Relaxed structures from a DFT study of an adlayer of cod on Ir(211)

They can include metastable forms and reference structures, such as a clean host or a free molecule. Learned potentials proposed many of the starting structures, and made any amorphous part.

A slab (C40H60Ir120), relaxed in rev-vdW-DF2 with the first 60 atoms held:
220
Lattice="13.643 0 0 -2.7286 13.3674 0 0 0 27.5" pbc="T T F"
Ir 6.822 0 6
Ir -0.273 1.337 6
Ir 6.276 2.674 6
Ir -0.819 4.01 6
Ir 5.73 5.347 6
Ir -1.364 6.684 6
Ir 5.184 8.02 6
Ir -1.91 9.357 6
Ir 4.639 10.694 6
Ir -2.456 12.031 6
Ir 2.183 0.446 6.788
Ir 8.732 1.782 6.788
Ir 1.637 3.119 6.788
Ir 8.186 4.456 6.788
Ir 1.091 5.792 6.788
Ir 7.64 7.129 6.788
Ir 0.546 8.466 6.788
Ir 7.094 9.803 6.788
Ir 0 11.139 6.788
Ir 6.549 12.476 6.788
Ir 11.187 0.891 7.575
Ir 4.093 2.228 7.575
Ir 10.642 3.565 7.575
Ir 3.547 4.901 7.575
Ir 10.096 6.238 7.575
Ir 3.002 7.575 7.575
Ir 9.55 8.912 7.575
Ir 2.456 10.248 7.575
Ir 9.004 11.585 7.575
Ir 1.91 12.922 7.575
Ir 0 0 8.363
Ir 6.549 1.337 8.363
Ir -0.546 2.674 8.363
Ir 6.003 4.01 8.363
Ir -1.091 5.347 8.363
Ir 5.457 6.684 8.363
Ir -1.637 8.02 8.363
Ir 4.912 9.357 8.363
Ir -2.183 10.694 8.363
Ir 4.366 12.031 8.363
Ir 9.004 0.446 9.151
Ir 1.91 1.782 9.151
Ir 8.459 3.119 9.151
Ir 1.364 4.456 9.151
Ir 7.913 5.792 9.151
Ir 0.819 7.129 9.151
Ir 7.367 8.466 9.151
Ir 0.273 9.803 9.151
Ir 6.822 11.139 9.151
Ir -0.273 12.476 9.151
Ir 4.366 0.891 9.938
Ir 10.914 2.228 9.938
Ir 3.82 3.565 9.938
Ir 10.369 4.901 9.938
Ir 3.274 6.238 9.938
Ir 9.823 7.575 9.938
Ir 2.729 8.912 9.938
Ir 9.277 10.248 9.938
Ir 2.183 11.585 9.938
Ir 8.732 12.922 9.938
Ir 13.337 1.331 10.714
Ir 6.252 2.668 10.706
Ir 12.797 4.004 10.715
Ir 5.702 5.343 10.714
Ir 12.25 6.681 10.722
Ir 5.151 8.014 10.715
Ir 11.709 9.351 10.716
Ir 4.604 10.691 10.725
Ir 11.155 12.02 10.716
Ir 4.066 13.355 10.71
Ir 2.157 0.435 11.444
Ir 8.702 1.773 11.459
Ir 1.607 3.112 11.454
Ir 8.166 4.452 11.454
Ir 1.069 5.781 11.482
Ir 7.609 7.12 11.457
Ir 0.531 8.461 11.464
Ir 7.066 9.797 11.457
Ir -0.02 11.125 11.458
Ir 6.532 12.468 11.458
Ir 11.183 0.898 12.314
Ir 4.097 2.238 12.265
Ir 10.65 3.579 12.277
Ir 3.558 4.894 12.29
Ir 10.104 6.246 12.327
Ir 3.006 7.597 12.319
Ir 9.551 8.911 12.27
Ir 2.461 10.257 12.344
Ir 9.012 11.578 12.326
Ir 1.917 12.914 12.298
Ir 6.555 1.328 13.111
Ir -0.537 2.669 13.138
Ir 5.999 4.014 13.072
Ir 12.543 5.357 13.107
Ir 5.448 6.683 13.14
Ir -1.627 8.024 13.13
Ir 4.91 9.354 13.104
Ir -2.163 10.69 13.13
Ir 4.381 12.035 13.131
Ir 10.905 13.361 13.098
Ir 1.863 1.731 13.745
Ir 8.97 0.432 13.786
Ir 8.412 3.098 13.764
Ir 1.333 4.447 13.755
Ir 7.876 5.764 13.769
Ir 0.797 7.131 13.793
Ir 7.316 8.466 13.754
Ir 0.246 9.787 13.787
Ir 6.792 11.13 13.783
Ir -0.311 12.478 13.758
Ir 4.277 0.876 14.485
Ir 10.815 2.205 14.506
Ir 9.215 10.232 14.516
Ir 3.744 3.535 14.644
Ir 10.299 4.878 14.58
Ir 3.177 6.182 14.569
Ir 9.687 7.562 14.588
Ir 2.705 8.907 14.62
Ir 2.098 11.605 14.607
Ir 8.698 12.915 14.607
H 6.234 3.588 15.7
H 1.269 4.111 15.775
H 5.166 10.715 15.934
H 5.29 1.58 16.235
C 5.25 3.693 16.177
C 2.328 4.022 16.179
H -0.603 4.007 16.29
H 4.589 8.241 16.303
H -2.348 11.854 16.296
C 12.49 0.022 16.409
H 1.002 0.133 16.429
C 4.583 2.433 16.401
H 5.675 5.706 16.418
C 9.814 8.747 16.381
C 3.882 9.072 16.435
H 9.211 9.729 16.427
H -0.028 10.049 16.428
H 10.821 2.835 16.479
C 10.247 3.821 16.451
C 11.13 4.962 16.521
C 2.748 5.409 16.538
H 12.438 1.107 16.558
C 8.909 7.63 16.556
H 7.104 8.811 16.55
C 1.296 11.702 16.621
H 0.575 12.529 16.589
H 2.798 13.191 16.633
H 6.828 7.064 16.665
C 2.668 12.107 16.656
H 1.582 2.116 16.765
C 2.556 8.666 16.789
C 4.607 10.335 16.813
C 8.575 12.662 16.753
C -2.529 12.83 16.779
C 12.557 4.752 16.942
H -0.511 5.691 16.864
H 1.872 5.979 16.904
H 2.47 7.591 16.893
H 11.812 8.118 16.945
H 8.356 2.923 17.009
C 5.216 4.923 17.045
H 10.697 5.825 17.03
C 7.491 7.875 16.994
H 8.737 11.605 17.001
H 9.333 6.787 17.114
C 2.238 2.887 17.204
H 11.497 9.841 17.163
C 0.661 10.463 17.192
C 9.024 3.738 17.335
H 8.446 4.675 17.263
C 11.044 8.844 17.263
H 10.055 0.94 17.384
C 3.811 11.476 17.431
C 3.594 2.248 17.536
H 5.387 10.046 17.547
C 3.878 5.459 17.561
H 4.532 12.286 17.626
H 6.587 12.712 17.594
H 3.461 1.175 17.746
C 1.549 9.336 17.705
C 7.539 13.263 17.661
H 5.905 4.766 17.902
H 4.035 6.499 17.896
H 0.859 8.541 18.039
H 0.013 10.782 18.032
H 1.736 3.25 18.12
H 12.275 3.131 18.34
C -2.506 12.658 18.325
C 12.53 4.201 18.402
H 3.434 11.173 18.424
H 4.025 2.694 18.451
H 3.557 4.903 18.463
C 7.474 7.953 18.544
H 2.073 9.666 18.619
H 10.547 11.759 18.555
C 10.642 8.562 18.741
H -1.472 12.463 18.659
H 10.083 2.568 18.81
C 9.472 3.486 18.804
H -0.102 4.264 18.836
H 10.392 7.493 18.83
H 7.934 7.024 18.931
H 6.426 7.948 18.888
C 13.298 0.462 19.084
C 8.172 9.16 19.123
C 8.08 13.169 19.121
C 9.491 9.404 19.226
C 11.546 4.908 19.298
H 8.319 12.11 19.311
C 12.011 0.67 19.416
H 0.372 1.242 19.367
H 8.576 3.268 19.409
C 10.242 4.614 19.449
H 11.523 8.735 19.383
H 7.503 9.937 19.511
H 9.772 10.346 19.708
H 9.997 0.07 19.817
H 11.927 5.784 19.835
H 11.794 1.594 19.963
H 9.657 5.269 20.105

A slab (C40H60Ir120), relaxed in rev-vdW-DF2 with the first 60 atoms held:
220
Lattice="13.643 0 0 -2.7286 13.3674 0 0 0 27.5" pbc="T T F"
Ir 6.822 0 6
Ir -0.273 1.337 6
Ir 6.276 2.674 6
Ir -0.819 4.01 6
Ir 5.73 5.347 6
Ir -1.364 6.684 6
Ir 5.184 8.02 6
Ir -1.91 9.357 6
Ir 4.639 10.694 6
Ir -2.456 12.031 6
Ir 2.183 0.446 6.788
Ir 8.732 1.782 6.788
Ir 1.637 3.119 6.788
Ir 8.186 4.456 6.788
Ir 1.091 5.792 6.788
Ir 7.64 7.129 6.788
Ir 0.546 8.466 6.788
Ir 7.094 9.803 6.788
Ir 0 11.139 6.788
Ir 6.549 12.476 6.788
Ir 11.187 0.891 7.575
Ir 4.093 2.228 7.575
Ir 10.642 3.565 7.575
Ir 3.547 4.901 7.575
Ir 10.096 6.238 7.575
Ir 3.002 7.575 7.575
Ir 9.55 8.912 7.575
Ir 2.456 10.248 7.575
Ir 9.004 11.585 7.575
Ir 1.91 12.922 7.575
Ir 0 0 8.363
Ir 6.549 1.337 8.363
Ir -0.546 2.674 8.363
Ir 6.003 4.01 8.363
Ir -1.091 5.347 8.363
Ir 5.457 6.684 8.363
Ir -1.637 8.02 8.363
Ir 4.912 9.357 8.363
Ir -2.183 10.694 8.363
Ir 4.366 12.031 8.363
Ir 9.004 0.446 9.151
Ir 1.91 1.782 9.151
Ir 8.459 3.119 9.151
Ir 1.364 4.456 9.151
Ir 7.913 5.792 9.151
Ir 0.819 7.129 9.151
Ir 7.367 8.466 9.151
Ir 0.273 9.803 9.151
Ir 6.822 11.139 9.151
Ir -0.273 12.476 9.151
Ir 4.366 0.891 9.938
Ir 10.914 2.228 9.938
Ir 3.82 3.565 9.938
Ir 10.369 4.901 9.938
Ir 3.274 6.238 9.938
Ir 9.823 7.575 9.938
Ir 2.729 8.912 9.938
Ir 9.277 10.248 9.938
Ir 2.183 11.585 9.938
Ir 8.732 12.922 9.938
Ir 13.337 1.331 10.714
Ir 6.252 2.668 10.705
Ir 12.797 4.004 10.715
Ir 5.702 5.343 10.713
Ir 12.25 6.681 10.721
Ir 5.151 8.014 10.715
Ir 11.71 9.351 10.716
Ir 4.605 10.69 10.725
Ir 11.156 12.02 10.716
Ir 4.066 13.354 10.71
Ir 2.157 0.435 11.444
Ir 8.702 1.772 11.459
Ir 1.608 3.112 11.453
Ir 8.166 4.452 11.454
Ir 1.07 5.782 11.479
Ir 7.609 7.12 11.457
Ir 0.532 8.461 11.464
Ir 7.067 9.797 11.458
Ir -0.02 11.125 11.459
Ir 6.532 12.468 11.458
Ir 11.184 0.898 12.315
Ir 4.097 2.238 12.266
Ir 10.651 3.579 12.277
Ir 3.557 4.894 12.291
Ir 10.105 6.246 12.326
Ir 3.007 7.596 12.32
Ir 9.552 8.91 12.271
Ir 2.462 10.257 12.344
Ir 9.013 11.578 12.325
Ir 1.918 12.914 12.297
Ir 6.555 1.328 13.109
Ir -0.535 2.669 13.139
Ir 6 4.015 13.068
Ir 12.544 5.356 13.106
Ir 5.449 6.683 13.141
Ir -1.626 8.024 13.13
Ir 4.911 9.354 13.104
Ir -2.162 10.69 13.13
Ir 4.382 12.035 13.131
Ir 10.906 13.362 13.097
Ir 1.865 1.732 13.746
Ir 8.971 0.432 13.786
Ir 8.414 3.098 13.764
Ir 1.333 4.447 13.75
Ir 7.877 5.765 13.769
Ir 0.798 7.128 13.794
Ir 7.317 8.466 13.755
Ir 0.248 9.786 13.786
Ir 6.794 11.13 13.783
Ir -0.309 12.479 13.758
Ir 4.276 0.875 14.486
Ir 10.817 2.205 14.508
Ir 9.217 10.231 14.513
Ir 3.749 3.534 14.647
Ir 10.3 4.878 14.579
Ir 3.174 6.178 14.572
Ir 9.688 7.562 14.588
Ir 2.707 8.906 14.62
Ir 2.098 11.605 14.608
Ir 8.7 12.914 14.607
H 6.261 3.609 15.661
H 1.308 4.083 15.815
H 5.167 10.728 15.929
H 5.352 1.597 16.215
C 5.284 3.707 16.154
H -0.585 4.013 16.245
C 2.363 4.009 16.211
H 4.602 8.254 16.294
H -2.34 11.837 16.284
C 12.499 0.007 16.407
H 1.011 0.116 16.424
C 4.638 2.44 16.395
C 10.268 3.809 16.443
H 5.701 5.722 16.378
C 9.837 8.727 16.39
C 3.891 9.08 16.43
H 9.255 9.719 16.435
H -0.018 10.028 16.426
H 10.849 2.825 16.466
C 11.147 4.954 16.512
H 12.45 1.092 16.561
C 2.78 5.402 16.551
C 8.916 7.624 16.561
H 7.136 8.841 16.578
C 1.292 11.692 16.621
H 0.566 12.515 16.589
H 2.778 13.194 16.641
H 6.823 7.099 16.678
C 2.66 12.109 16.657
H 1.648 2.101 16.821
H -0.493 5.69 16.838
C 2.57 8.664 16.79
C 4.61 10.347 16.808
C 8.584 12.648 16.752
C -2.52 12.811 16.772
C 12.581 4.747 16.913
H 1.906 5.971 16.924
H 2.492 7.589 16.897
H 11.834 8.073 16.934
H 8.387 2.901 17.021
C 5.258 4.94 17.018
H 10.715 5.812 17.031
C 7.505 7.893 17.009
H 8.744 11.589 16.994
H 9.328 6.768 17.107
C 2.308 2.878 17.242
H 11.535 9.798 17.168
C 0.666 10.449 17.19
C 9.057 3.717 17.343
H 8.476 4.653 17.284
C 11.075 8.804 17.262
H 10.067 0.925 17.391
C 3.811 11.486 17.427
C 3.674 2.251 17.549
H 5.392 10.06 17.542
C 3.926 5.469 17.554
H 4.531 12.3 17.615
H 6.599 12.697 17.603
C 1.561 9.33 17.707
C 7.552 13.247 17.666
H 3.553 1.177 17.766
H 5.964 4.789 17.862
H 4.082 6.511 17.882
H 0.878 8.531 18.046
H 0.013 10.763 18.029
H 1.822 3.241 18.168
H 12.322 3.11 18.299
C -2.495 12.631 18.317
C 12.576 4.18 18.367
H 3.443 11.185 18.423
H 4.12 2.702 18.454
H 3.625 4.915 18.465
H 10.553 11.735 18.544
C 7.502 7.955 18.561
H 2.086 9.668 18.619
H -1.462 12.427 18.648
C 10.68 8.514 18.741
H 10.138 2.542 18.797
C 9.526 3.458 18.804
H -0.049 4.241 18.786
H 10.415 7.449 18.823
H 7.949 7.015 18.935
H 6.457 7.963 18.912
C 13.319 0.436 19.081
C 8.222 9.145 19.146
C 8.101 13.151 19.124
C 9.545 9.37 19.242
C 11.604 4.878 19.282
H 8.34 12.09 19.31
C 12.034 0.649 19.416
H 0.397 1.212 19.362
H 8.638 3.236 19.42
C 10.303 4.583 19.447
H 11.568 8.669 19.378
H 7.567 9.927 19.546
H 9.843 10.303 19.73
H 10.02 0.05 19.824
H 11.993 5.75 19.821
H 11.821 1.574 19.963
H 9.726 5.233 20.116

A slab (C40H60Ir120), relaxed in rev-vdW-DF2 with the first 60 atoms held:
220
Lattice="13.643 0 0 -2.7286 13.3674 0 0 0 27.5" pbc="T T F"
Ir 6.822 0 6
Ir -0.273 1.337 6
Ir 6.276 2.674 6
Ir -0.819 4.01 6
Ir 5.73 5.347 6
Ir -1.364 6.684 6
Ir 5.184 8.02 6
Ir -1.91 9.357 6
Ir 4.639 10.694 6
Ir -2.456 12.031 6
Ir 2.183 0.446 6.788
Ir 8.732 1.782 6.788
Ir 1.637 3.119 6.788
Ir 8.186 4.456 6.788
Ir 1.091 5.792 6.788
Ir 7.64 7.129 6.788
Ir 0.546 8.466 6.788
Ir 7.094 9.803 6.788
Ir 0 11.139 6.788
Ir 6.549 12.476 6.788
Ir 11.187 0.891 7.575
Ir 4.093 2.228 7.575
Ir 10.642 3.565 7.575
Ir 3.547 4.901 7.575
Ir 10.096 6.238 7.575
Ir 3.002 7.575 7.575
Ir 9.55 8.912 7.575
Ir 2.456 10.248 7.575
Ir 9.004 11.585 7.575
Ir 1.91 12.922 7.575
Ir 0 0 8.363
Ir 6.549 1.337 8.363
Ir -0.546 2.674 8.363
Ir 6.003 4.01 8.363
Ir -1.091 5.347 8.363
Ir 5.457 6.684 8.363
Ir -1.637 8.02 8.363
Ir 4.912 9.357 8.363
Ir -2.183 10.694 8.363
Ir 4.366 12.031 8.363
Ir 9.004 0.446 9.151
Ir 1.91 1.782 9.151
Ir 8.459 3.119 9.151
Ir 1.364 4.456 9.151
Ir 7.913 5.792 9.151
Ir 0.819 7.129 9.151
Ir 7.367 8.466 9.151
Ir 0.273 9.803 9.151
Ir 6.822 11.139 9.151
Ir -0.273 12.476 9.151
Ir 4.366 0.891 9.938
Ir 10.914 2.228 9.938
Ir 3.82 3.565 9.938
Ir 10.369 4.901 9.938
Ir 3.274 6.238 9.938
Ir 9.823 7.575 9.938
Ir 2.729 8.912 9.938
Ir 9.277 10.248 9.938
Ir 2.183 11.585 9.938
Ir 8.732 12.922 9.938
Ir 13.339 1.331 10.713
Ir 6.251 2.669 10.705
Ir 12.799 4.006 10.713
Ir 5.702 5.345 10.713
Ir 12.25 6.681 10.722
Ir 5.151 8.015 10.716
Ir 11.707 9.352 10.717
Ir 4.605 10.691 10.725
Ir 11.154 12.02 10.717
Ir 4.066 13.355 10.71
Ir 2.158 0.435 11.445
Ir 8.701 1.774 11.456
Ir 1.608 3.113 11.453
Ir 8.164 4.456 11.451
Ir 1.069 5.782 11.483
Ir 7.609 7.123 11.458
Ir 0.531 8.462 11.465
Ir 7.068 9.799 11.46
Ir -0.022 11.126 11.46
Ir 6.532 12.468 11.458
Ir 11.184 0.9 12.311
Ir 4.096 2.24 12.264
Ir 10.65 3.583 12.268
Ir 3.557 4.896 12.29
Ir 10.105 6.246 12.331
Ir 3.008 7.598 12.319
Ir 9.55 8.913 12.275
Ir 2.46 10.256 12.343
Ir 9.011 11.585 12.336
Ir 1.916 12.914 12.297
Ir 6.553 1.331 13.111
Ir -0.535 2.668 13.131
Ir 5.997 4.017 13.071
Ir 12.544 5.357 13.11
Ir 5.449 6.687 13.142
Ir -1.626 8.027 13.128
Ir 4.912 9.355 13.105
Ir -2.166 10.69 13.133
Ir 4.384 12.035 13.128
Ir 10.909 13.36 13.098
Ir 1.864 1.73 13.746
Ir 8.966 0.435 13.78
Ir 8.403 3.106 13.755
Ir 1.332 4.448 13.755
Ir 7.874 5.769 13.77
Ir 0.798 7.134 13.794
Ir 7.319 8.471 13.763
Ir 0.245 9.794 13.79
Ir 6.795 11.133 13.788
Ir -0.308 12.476 13.763
Ir 4.275 0.878 14.482
Ir 10.81 2.217 14.49
Ir 9.213 10.241 14.53
Ir 3.745 3.536 14.646
Ir 10.293 4.88 14.587
Ir 3.172 6.181 14.57
Ir 9.694 7.567 14.585
Ir 2.697 8.91 14.621
Ir 2.123 11.61 14.601
Ir 8.698 12.928 14.609
H 6.234 3.613 15.697
H 1.265 4.099 15.776
H 5.264 10.551 15.922
H 5.302 1.594 16.242
C 5.251 3.711 16.177
C 2.325 4.014 16.18
H 12.691 1.228 16.3
H -0.615 3.945 16.265
H 4.545 8.151 16.305
H 10.992 11.739 16.339
C 12.487 0.155 16.405
C 4.596 2.446 16.408
H 10.859 2.714 16.385
C 10.231 3.686 16.372
H 5.664 5.73 16.42
C 9.899 8.694 16.403
C 3.875 9.012 16.435
H -1.776 13.252 16.406
C 11.092 4.836 16.546
C 2.738 5.405 16.538
H 9.341 9.695 16.466
H 0.012 10.174 16.505
C 8.976 7.595 16.574
C 1.41 11.77 16.637
C 2.801 12.115 16.612
H 0.726 12.63 16.623
H 2.977 13.193 16.556
H 6.881 7.079 16.72
H 1.609 2.089 16.752
H 8.347 2.715 16.825
H 11.934 8.041 16.797
C 2.532 8.678 16.796
H 7.212 8.821 16.755
C 4.661 10.241 16.8
C 10.984 12.734 16.817
C 8.422 13.153 16.761
H 10.429 0.605 16.873
H 1.858 5.972 16.902
H 2.375 7.611 16.892
C 12.517 4.61 16.979
C 5.21 4.942 17.045
H -0.569 5.563 17.007
H 10.632 5.641 17.123
H 9.404 6.72 17.072
C 7.585 7.838 17.09
C 2.244 2.874 17.2
C 9.008 3.494 17.242
C 11.178 8.726 17.22
H 11.617 9.734 17.182
C 0.74 10.567 17.242
H 8.427 4.432 17.274
C 3.947 11.462 17.366
C 3.609 2.262 17.544
H 7.181 11.538 17.487
H 4.725 12.239 17.476
C 3.866 5.466 17.561
H 5.405 9.922 17.56
C 1.6 9.414 17.742
H 8.908 11.251 17.656
C 8.139 12.03 17.722
H 3.492 1.191 17.771
H 5.899 4.788 17.903
H 4.013 6.507 17.896
H 1.728 3.224 18.114
H 0.895 8.659 18.133
H 0.132 10.921 18.099
H 12.255 2.85 18.219
C 12.483 3.918 18.379
H 3.598 11.248 18.392
C -2.513 12.549 18.362
H 4.031 2.728 18.453
H 3.55 4.907 18.463
H 10.106 2.193 18.576
C 7.653 7.76 18.64
H 2.186 9.746 18.618
H 10.746 11.553 18.627
H -1.439 12.537 18.606
C 9.46 3.084 18.672
H 10.625 7.24 18.707
C 10.869 8.314 18.689
H -0.155 3.962 18.829
H 8.094 6.78 18.905
H 6.626 7.758 19.042
C 13.172 0.207 19.221
H 8.572 2.767 19.243
C 8.063 12.605 19.16
C 11.476 4.516 19.325
H 11.79 8.436 19.285
C 8.428 8.88 19.291
C 9.754 9.107 19.323
H 7.094 13.123 19.267
C 10.182 4.167 19.436
C 11.876 0.21 19.568
H 0.151 1.026 19.601
H 7.804 9.622 19.8
H 11.828 5.351 19.942
H 10.073 10.005 19.864
H 8.022 11.768 19.882
H 9.568 4.739 20.141
H 11.542 1.019 20.228

A slab (C40H60Ir120), relaxed in rev-vdW-DF2 with the first 60 atoms held:
220
Lattice="13.643 0 0 -2.7286 13.3674 0 0 0 27.5" pbc="T T F"
Ir 6.822 0 6
Ir -0.273 1.337 6
Ir 6.276 2.674 6
Ir -0.819 4.01 6
Ir 5.73 5.347 6
Ir -1.364 6.684 6
Ir 5.184 8.02 6
Ir -1.91 9.357 6
Ir 4.639 10.694 6
Ir -2.456 12.031 6
Ir 2.183 0.446 6.788
Ir 8.732 1.782 6.788
Ir 1.637 3.119 6.788
Ir 8.186 4.456 6.788
Ir 1.091 5.792 6.788
Ir 7.64 7.129 6.788
Ir 0.546 8.466 6.788
Ir 7.094 9.803 6.788
Ir 0 11.139 6.788
Ir 6.549 12.476 6.788
Ir 11.187 0.891 7.575
Ir 4.093 2.228 7.575
Ir 10.642 3.565 7.575
Ir 3.547 4.901 7.575
Ir 10.096 6.238 7.575
Ir 3.002 7.575 7.575
Ir 9.55 8.912 7.575
Ir 2.456 10.248 7.575
Ir 9.004 11.585 7.575
Ir 1.91 12.922 7.575
Ir 0 0 8.363
Ir 6.549 1.337 8.363
Ir -0.546 2.674 8.363
Ir 6.003 4.01 8.363
Ir -1.091 5.347 8.363
Ir 5.457 6.684 8.363
Ir -1.637 8.02 8.363
Ir 4.912 9.357 8.363
Ir -2.183 10.694 8.363
Ir 4.366 12.031 8.363
Ir 9.004 0.446 9.151
Ir 1.91 1.782 9.151
Ir 8.459 3.119 9.151
Ir 1.364 4.456 9.151
Ir 7.913 5.792 9.151
Ir 0.819 7.129 9.151
Ir 7.367 8.466 9.151
Ir 0.273 9.803 9.151
Ir 6.822 11.139 9.151
Ir -0.273 12.476 9.151
Ir 4.366 0.891 9.938
Ir 10.914 2.228 9.938
Ir 3.82 3.565 9.938
Ir 10.369 4.901 9.938
Ir 3.274 6.238 9.938
Ir 9.823 7.575 9.938
Ir 2.729 8.912 9.938
Ir 9.277 10.248 9.938
Ir 2.183 11.585 9.938
Ir 8.732 12.922 9.938
Ir 13.342 1.326 10.708
Ir 6.245 2.666 10.719
Ir 12.789 4.008 10.719
Ir 5.71 5.332 10.703
Ir 12.251 6.672 10.714
Ir 5.153 8.018 10.709
Ir 11.709 9.352 10.713
Ir 4.602 10.692 10.712
Ir 11.161 12.025 10.72
Ir 4.06 13.362 10.725
Ir 1.607 3.109 11.442
Ir 1.066 5.789 11.45
Ir 2.162 0.435 11.46
Ir 8.705 1.771 11.461
Ir 8.162 4.441 11.455
Ir 7.617 7.123 11.454
Ir 0.529 8.464 11.455
Ir 7.062 9.797 11.457
Ir -0.017 11.131 11.463
Ir 6.527 12.465 11.462
Ir 11.187 0.893 12.264
Ir 4.096 2.227 12.318
Ir 10.642 3.558 12.321
Ir 3.544 4.906 12.271
Ir 10.1 6.238 12.302
Ir 3.025 7.56 12.314
Ir 9.564 8.919 12.274
Ir 2.46 10.268 12.326
Ir 9.008 11.58 12.325
Ir 1.917 12.938 12.341
Ir 5.472 6.659 13.049
Ir 6.553 1.331 13.129
Ir 13.089 2.663 13.113
Ir 6.013 4.003 13.143
Ir -1.091 5.353 13.135
Ir -1.622 8.012 13.11
Ir 4.908 9.369 13.107
Ir -2.171 10.695 13.106
Ir 4.372 12.03 13.117
Ir -2.728 13.365 13.114
Ir 1.303 4.42 13.724
Ir 8.975 0.426 13.78
Ir 1.851 1.788 13.756
Ir 8.422 3.092 13.781
Ir 7.873 5.769 13.768
Ir 0.783 7.129 13.765
Ir 7.33 8.461 13.76
Ir 0.26 9.781 13.794
Ir 6.793 11.118 13.783
Ir -0.31 12.45 13.773
Ir 10.854 2.202 14.515
Ir 3.714 3.554 14.503
Ir 9.714 7.527 14.486
Ir 4.229 0.898 14.613
Ir 10.268 4.879 14.613
Ir 2.63 8.839 14.572
Ir 9.272 10.205 14.575
Ir 2.128 11.588 14.608
Ir 8.665 12.9 14.586
Ir 3.228 6.223 14.667
H 5.36 7.816 15.329
H -1.609 8.776 15.946
C 4.59 7.334 15.954
H 7.219 0.098 16.078
H 1.237 5.216 16.192
C 11.708 0.829 16.35
H 6.153 5.955 16.293
H 4.034 11.058 16.263
H 0.21 0.569 16.412
H 3.038 3.839 16.389
H 9.623 8.093 16.406
C 3.666 8.401 16.435
C 9.269 9.183 16.437
C 10.378 10.104 16.404
C 3.241 11.794 16.439
H -0.667 12.538 16.423
H 2.508 1.65 16.518
H 10.964 1.661 16.536
H -0.843 4.285 16.48
C 3.331 4.936 16.477
C 2.146 5.763 16.477
H -1.127 10.367 16.548
C 3.303 0.895 16.589
C 10.941 5.403 16.576
H 4.216 9.337 16.647
C 4.626 1.428 16.686
H 4.669 2.522 16.682
C 9.89 4.442 16.694
C -1.877 9.57 16.665
C 8.365 12.916 16.651
H 10.642 6.424 16.829
H 1.915 10.178 16.825
C 1.957 11.265 16.767
H -0.332 2.185 16.863
H 10.215 3.414 16.898
C 5.324 6.378 16.889
H 10.216 11.048 16.929
C 3.867 13.078 16.905
C 13.067 1.115 16.961
H -0.682 5.981 16.982
H 0.917 7.384 16.998
H 9.174 0.381 17.086
C 12.327 5.086 17.073
H 6.477 11.975 17.107
H 9.065 12.198 17.089
H 7.805 4.116 17.193
H 7.318 8.618 17.168
C 0.015 12.99 17.175
H 8.337 5.808 17.318
C 4.477 5.221 17.422
C 1.815 6.897 17.419
C 7.054 12.877 17.374
C 5.78 0.86 17.48
H 5.107 4.324 17.543
C 8.651 4.764 17.483
C 8.16 9.269 17.456
H 7.771 10.297 17.503
H 6.499 1.684 17.637
H 5.785 6.948 17.721
C 2.863 7.984 17.665
C 0.951 11.908 17.699
H 4.575 12.781 17.7
H -0.637 13.289 18.018
H 11.302 7.977 18.058
H 2.357 8.849 18.12
C 11.781 8.968 18.103
H 0.304 11.103 18.084
H 4.062 5.446 18.422
H 1.503 6.462 18.392
H 3.592 7.645 18.426
H -0.815 8.797 18.412
H 5.409 0.6 18.487
C 13.083 0.674 18.457
H 11.733 3.625 18.521
C 12.189 4.624 18.548
H 10.351 12.939 18.496
H 1.493 12.289 18.583
H 9.142 7.818 18.717
C 8.718 8.829 18.838
H 0.396 0.999 18.901
C 7.335 12.876 18.898
H -0.451 4.51 18.996
C 9.001 4.517 18.982
H 9.37 3.479 19.065
C 11.067 9.813 19.125
H 7.982 12.008 19.116
C 11.953 1.228 19.288
C 10.7 0.764 19.447
C 11.341 5.529 19.403
C 9.757 9.757 19.426
H 6.388 12.699 19.435
H 7.876 8.734 19.544
H 8.072 4.566 19.575
C 10.007 5.478 19.578
H -1.976 10.578 19.632
H 12.192 2.146 19.831
H 11.873 6.335 19.922
H 10.048 1.365 20.091
H 9.579 6.242 20.236
H 9.387 10.472 20.169
